Relaxed structures: Fm-3m Na2Se(111) on F-43m InP(111)B

3 cells of Na2Se(111) on 4 of InP(111)B, with [11-2] along [10-1]; the film is strained by +0.9% and +0.9% in the plane and −0.5% along its normal. The learned potential PET-MAD placed the film on the substrate, for up to three pairs of terminations. DFT then relaxed up to 6 Å on each side of the interface, with the rest of the substrate held and the rest of the film rigid, and the same atoms of each slab alone.

The interface (28 In, 30 Na, 28 P and 15 Se atoms), relaxed in r2SCAN+rVV10:
101
Lattice="8.3241 0 0 -4.162 7.2089 0 0 0 53.76" pbc="T T F"
In 4.173 2.575 6.525
In -2.222 5.916 6.524
In 2.248 5.921 6.524
P 0.015 0.289 6.641
P -1.818 3.456 6.64
P 1.844 3.461 6.637
P 0.013 7.205 6.709
In 0.009 0.018 9.229
In -2.058 3.595 9.229
In 2.071 3.595 9.226
In 0.01 7.208 9.319
P 2.083 1.206 10.117
P 6.259 1.204 10.117
P 0.007 4.796 10.117
P 4.169 4.805 10.098
In 2.081 1.202 12.657
In 6.243 1.202 12.657
In 0 4.806 12.657
In 4.162 4.806 12.657
P 0 2.403 13.507
P 4.162 2.403 13.507
P -2.081 6.007 13.507
P 2.081 6.007 13.507
In 0 2.403 16.055
In 4.162 2.403 16.055
In -2.081 6.007 16.055
In 2.081 6.007 16.055
P 0 0 16.905
P 4.162 0 16.905
P -2.081 3.604 16.905
P 2.081 3.604 16.905
In 0 0 19.454
In 4.162 0 19.454
In -2.081 3.604 19.454
In 2.081 3.604 19.454
P 2.081 1.202 20.303
P 6.243 1.202 20.303
P 0 4.806 20.303
P 4.162 4.806 20.303
In 2.081 1.202 22.852
In 6.243 1.202 22.852
In 0 4.806 22.852
In 4.162 4.806 22.852
P 2.089 6.009 23.636
P 0.003 2.413 23.674
P -2.071 6.005 23.701
P 4.14 2.384 23.78
In 2.236 6.085 26.135
In -0.042 2.437 26.211
In -2.095 5.95 26.255
In 4.195 2.43 26.362
P 0.074 0.061 27.19
P 6.239 3.596 27.243
P 2.008 3.728 27.221
P 0.085 7.029 27.266
Na 1.994 1.301 28.887
Na 6.31 1.281 28.948
In 0.953 5.277 29.149
Na 4.717 4.281 29.594
Se 2.893 6.252 30.746
Se -0.646 4.013 30.838
Se 3.764 1.797 30.968
Na -1.433 6.548 31.83
Na 6.355 1.593 31.938
Na 2.059 3.786 31.906
Na 3.578 6.337 33.685
Na 3.644 1.67 33.844
Na -0.558 4.03 33.848
Se 6.394 1.612 34.783
Se 2.231 4.015 34.783
Se -1.931 6.418 34.783
Na 0.844 1.612 35.748
Na 5.006 4.015 35.748
Na 0.844 6.418 35.748
Na 6.393 1.612 37.689
Na 2.231 4.014 37.689
Na -1.931 6.418 37.689
Se 0.844 1.612 38.654
Se 5.006 4.015 38.654
Se 0.844 6.418 38.654
Na 3.618 1.612 39.619
Na -0.544 4.015 39.619
Na 3.618 6.418 39.619
Na 0.844 1.612 41.559
Na 5.006 4.014 41.559
Na 0.844 6.418 41.559
Se 3.619 1.612 42.524
Se -0.543 4.015 42.524
Se 3.619 6.418 42.524
Na 6.387 1.609 43.488
Na 2.225 4.012 43.488
Na -1.937 6.415 43.488
Na 3.627 1.617 45.416
Na -0.536 4.02 45.416
Na 3.627 6.423 45.416
Se 6.398 1.612 46.428
Se 2.236 4.015 46.428
Se -1.926 6.418 46.428
Na 0.847 1.612 47.278
Na 5.009 4.015 47.278
Na 0.847 6.418 47.278

The strained slab of Fm-3m Na2Se(111) alone (30 Na and 15 Se atoms), relaxed in r2SCAN+rVV10:
45
Lattice="8.3241 0 0 -4.162 7.2089 0 0 0 30.24" pbc="T T F"
Na 0.851 1.599 6.501
Na 5.018 4.004 6.509
Na 0.854 6.41 6.511
Se 3.631 1.601 7.35
Se -0.532 4.003 7.346
Se 3.632 6.405 7.348
Na 6.408 1.6 8.348
Na 2.245 4 8.348
Na -1.923 6.405 8.352
Na 3.626 1.608 10.277
Na -0.536 4.011 10.282
Na 3.624 6.409 10.281
Se 6.4 1.607 11.244
Se 2.238 4.01 11.244
Se -1.924 6.413 11.244
Na 0.851 1.607 12.209
Na 5.013 4.01 12.209
Na 0.851 6.413 12.209
Na 6.4 1.606 14.149
Na 2.238 4.009 14.149
Na -1.924 6.412 14.149
Se 0.851 1.607 15.114
Se 5.013 4.01 15.114
Se 0.851 6.413 15.114
Na 3.625 1.607 16.079
Na -0.537 4.01 16.079
Na 3.625 6.413 16.079
Na 0.851 1.606 18.02
Na 5.013 4.009 18.02
Na 0.851 6.412 18.02
Se 3.626 1.607 18.985
Se -0.536 4.01 18.985
Se 3.626 6.413 18.985
Na 6.394 1.604 19.949
Na 2.232 4.007 19.949
Na -1.93 6.41 19.949
Na 3.634 1.611 21.876
Na -0.528 4.014 21.876
Na 3.634 6.417 21.876
Se 6.405 1.607 22.889
Se 2.243 4.01 22.889
Se -1.919 6.413 22.889
Na 0.854 1.607 23.739
Na 5.016 4.01 23.739
Na 0.854 6.413 23.739

The interface (28 In, 30 Na, 28 P and 15 Se atoms), relaxed in r2SCAN+rVV10:
101
Lattice="8.3241 0 0 -4.162 7.2089 0 0 0 57.6" pbc="T T F"
P -2.079 6.01 7.281
In -2.077 3.839 8.849
In -3.952 7.098 8.855
In -0.203 7.091 8.856
P 6.247 1.202 9.438
In 2.088 3.614 9.74
P 2.087 1.191 10.03
P -0.014 4.817 10.029
P 4.189 4.822 10.03
In 6.242 1.203 12.218
In 2.081 1.203 12.555
In 0.002 4.806 12.554
In 4.161 4.806 12.556
P 0 2.403 13.315
P 4.162 2.403 13.315
P -2.081 6.007 13.315
P 2.081 6.007 13.315
In 0 2.403 15.864
In 4.162 2.403 15.864
In -2.081 6.007 15.864
In 2.081 6.007 15.864
P 0 0 16.713
P 4.162 0 16.713
P -2.081 3.604 16.713
P 2.081 3.604 16.713
In 0 0 19.262
In 4.162 0 19.262
In -2.081 3.604 19.262
In 2.081 3.604 19.262
P 2.081 1.202 20.112
P 6.243 1.202 20.112
P 0 4.806 20.112
P 4.162 4.806 20.112
In 2.081 1.202 22.66
In 6.243 1.202 22.66
In 0 4.806 22.66
In 4.162 4.806 22.66
P 0 2.403 23.51
P 4.162 2.403 23.51
P -2.081 6.007 23.51
P 2.081 6.007 23.51
In -0.01 2.391 26.059
In 4.153 2.409 26.066
In -2.1 6.021 26.058
In 2.09 6.025 26.058
P -0.003 0.005 26.873
P -2.064 3.625 26.92
P 2.047 3.627 26.914
P -0.004 7.186 26.919
In -0.001 0.005 29.418
In 4.189 0.447 29.427
In 2.446 3.361 29.416
In 5.834 3.426 29.428
P 2.028 1.14 30.485
P 6.334 1.207 30.474
P 4.103 4.894 30.491
Na 1.477 2.424 33.048
Na -2.774 4.864 33.041
Na 5.626 0.106 33.061
Se 0.056 4.869 33.798
Se 0.058 0.062 34.004
Se 4.22 2.465 34.028
Na 2.835 0.056 34.886
Na -1.324 2.477 34.886
Na 2.825 4.867 34.886
Na 0.061 4.875 36.804
Na 0.061 0.069 36.875
Na 4.224 2.471 36.883
Se 2.836 0.069 37.821
Se -1.326 2.471 37.821
Se 2.836 4.874 37.821
Na 5.61 0.068 38.786
Na 1.448 2.471 38.786
Na -2.714 4.874 38.786
Na 2.836 0.068 40.727
Na -1.326 2.471 40.727
Na 2.836 4.874 40.727
Se 5.611 0.069 41.692
Se 1.449 2.471 41.692
Se -2.713 4.874 41.692
Na 0.061 0.068 42.657
Na 4.223 2.471 42.657
Na 0.061 4.874 42.657
Na 5.61 0.068 44.597
Na 1.448 2.471 44.597
Na -2.714 4.874 44.597
Se 0.061 0.069 45.562
Se 4.223 2.471 45.562
Se 0.062 4.874 45.562
Na 2.83 0.065 46.527
Na -1.332 2.468 46.527
Na 2.83 4.871 46.527
Na 0.069 0.073 48.454
Na 4.231 2.476 48.454
Na 0.069 4.879 48.454
Se 2.841 0.069 49.467
Se -1.321 2.472 49.467
Se 2.841 4.875 49.467
Na 5.614 0.069 50.316
Na 1.452 2.472 50.316
Na -2.711 4.875 50.316
